Relaxed structures: Pm-3m Cu3Au(100) on P-1 Nb2Se9(001)

5 cells of Cu3Au(100) on 1 of Nb2Se9(001), with [02-1] along [100]; the film is strained by +1.8% and −2.7% in the plane and +0.8% along its normal. The learned potential PET-MAD placed the film on the substrate, for up to three pairs of terminations. DFT then relaxed up to 6 Å on each side of the interface, with the rest of the substrate held and the rest of the film rigid, and the same atoms of each slab alone.

The slab of P-1 Nb2Se9(001) alone (12 Nb and 54 Se atoms), relaxed in r2SCAN+rVV10:
66
Lattice="8.2038 0 0 -0.3284 8.3788 0 0 0 40.96" pbc="T T F"
Se 6.632 2.851 6.749
Se 4.675 4.086 6.703
Se 4.175 0.456 8.627
Nb 5.068 2.656 8.748
Se 1.272 1.839 8.783
Se 2.613 3.654 9.463
Se 7.257 2.112 10.024
Nb 2.874 1.456 10.941
Se 1.624 7.335 10.954
Se 5.158 2.912 11.296
Se 3.614 7.69 12.095
Se 0.768 2.373 12.226
Se 7.099 7.564 12.873
Nb 1.726 0.139 13.289
Se 2.809 2.484 13.414
Se 6.255 0.404 14.517
Se 5.1 5.219 14.739
Se 1.556 6.188 14.71
Se 7.135 4.107 14.828
Nb 7.185 6.673 15.471
Se 0.462 0.718 15.595
Se 2.603 8.114 15.615
Se 4.873 2.207 17.031
Se 2.404 3.19 17.012
Nb 6.026 4.631 17.155
Se 6.077 7.197 17.798
Se 3.451 5.116 17.917
Se -0.092 6.084 17.887
Se 7.284 2.521 18.11
Se 2.609 0.326 19.275
Nb 3.589 2.774 19.329
Se 6.09 3.762 19.749
Se 4.573 0.605 20.489
Se 1.398 3.684 20.472
Se 8.084 0.526 21.212
Nb 2.382 1.514 21.632
Se 3.361 3.963 21.686
Se 6.89 1.768 22.852
Se 2.191 7.551 23.044
Se 5.734 6.583 23.074
Se 7.77 5.47 23.163
Nb 7.82 8.036 23.806
Se 3.567 1.099 23.95
Se 1.097 2.082 23.93
Se 3.039 4.553 25.346
Se 5.508 3.57 25.366
Nb 6.661 5.995 25.49
Se 7.04 0.181 26.133
Se 0.543 7.448 26.222
Se 4.086 6.48 26.252
Se 7.919 3.884 26.444
Se 3.164 1.817 27.57
Nb 4.234 4.154 27.647
Se 6.739 5.111 28.089
Se 5.195 1.914 28.776
Se 2.03 4.976 28.895
Se 0.852 1.385 29.714
Se 4.051 5.301 30
Nb 3.108 2.826 30.078
Se 6.904 2.278 31.007
Se 3.341 0.654 31.545
Nb 0.906 1.681 32.246
Se 4.708 2.475 32.233
Se 1.885 3.843 32.358
Se 7.556 1.393 34.236
Se 1.337 0.21 34.257

The strained slab of Pm-3m Cu3Au(100) alone (20 Au and 60 Cu atoms), relaxed in r2SCAN+rVV10:
80
Lattice="8.2038 0 0 -0.3284 8.3788 0 0 0 26.88" pbc="T T F"
Cu 1.597 0.772 6.829
Cu 4.813 2.448 6.829
Cu 8.029 4.124 6.829
Cu 3.041 5.799 6.829
Cu 6.256 7.475 6.829
Cu 7.306 1.61 6.857
Cu 2.319 3.286 6.857
Cu 5.534 4.962 6.857
Cu 0.546 6.638 6.857
Cu 3.762 8.313 6.857
Cu 5.698 0.773 8.666
Au 3.204 1.611 8.68
Cu 0.711 2.449 8.666
Au 6.42 3.287 8.68
Cu 3.926 4.124 8.666
Au 1.432 4.962 8.68
Cu 7.142 5.8 8.666
Au 4.648 6.638 8.68
Cu 2.154 7.476 8.666
Au 7.864 8.314 8.68
Cu 1.596 0.774 10.583
Cu 7.306 1.611 10.583
Cu 4.812 2.45 10.583
Cu 2.318 3.287 10.583
Cu 8.028 4.126 10.583
Cu 5.534 4.963 10.583
Cu 3.04 5.801 10.583
Cu 0.546 6.639 10.583
Cu 6.256 7.477 10.583
Cu 3.762 8.314 10.583
Cu 5.698 0.774 12.487
Au 3.204 1.612 12.487
Cu 0.71 2.45 12.487
Au 6.42 3.288 12.487
Cu 3.926 4.126 12.487
Au 1.432 4.964 12.487
Cu 7.142 5.801 12.487
Au 4.648 6.639 12.487
Cu 2.154 7.477 12.487
Au 7.864 8.315 12.487
Cu 1.596 0.774 14.365
Cu 7.306 1.612 14.365
Cu 4.812 2.45 14.365
Cu 2.318 3.288 14.365
Cu 8.028 4.126 14.365
Cu 5.534 4.964 14.365
Cu 3.04 5.801 14.365
Cu 0.546 6.639 14.365
Cu 6.256 7.477 14.365
Cu 3.762 8.315 14.365
Cu 5.7 0.774 16.232
Au 3.205 1.611 16.223
Cu 0.712 2.449 16.232
Au 6.421 3.287 16.223
Cu 3.928 4.125 16.232
Au 1.433 4.963 16.223
Cu 7.144 5.801 16.232
Au 4.649 6.638 16.223
Cu 2.155 7.477 16.232
Au 7.865 8.314 16.223
Cu 1.598 0.772 18.103
Cu 7.312 1.611 18.091
Cu 4.814 2.448 18.103
Cu 2.324 3.286 18.091
Cu 8.03 4.123 18.103
Cu 5.54 4.962 18.091
Cu 3.042 5.799 18.103
Cu 0.552 6.638 18.091
Cu 6.258 7.475 18.103
Cu 3.768 8.314 18.091
Cu 5.702 0.769 19.835
Cu 0.714 2.445 19.835
Cu 3.93 4.12 19.835
Cu 7.146 5.796 19.835
Cu 2.158 7.472 19.835
Au 3.206 1.606 19.973
Au 6.422 3.282 19.973
Au 1.434 4.957 19.973
Au 4.65 6.633 19.973
Au 7.866 8.309 19.973
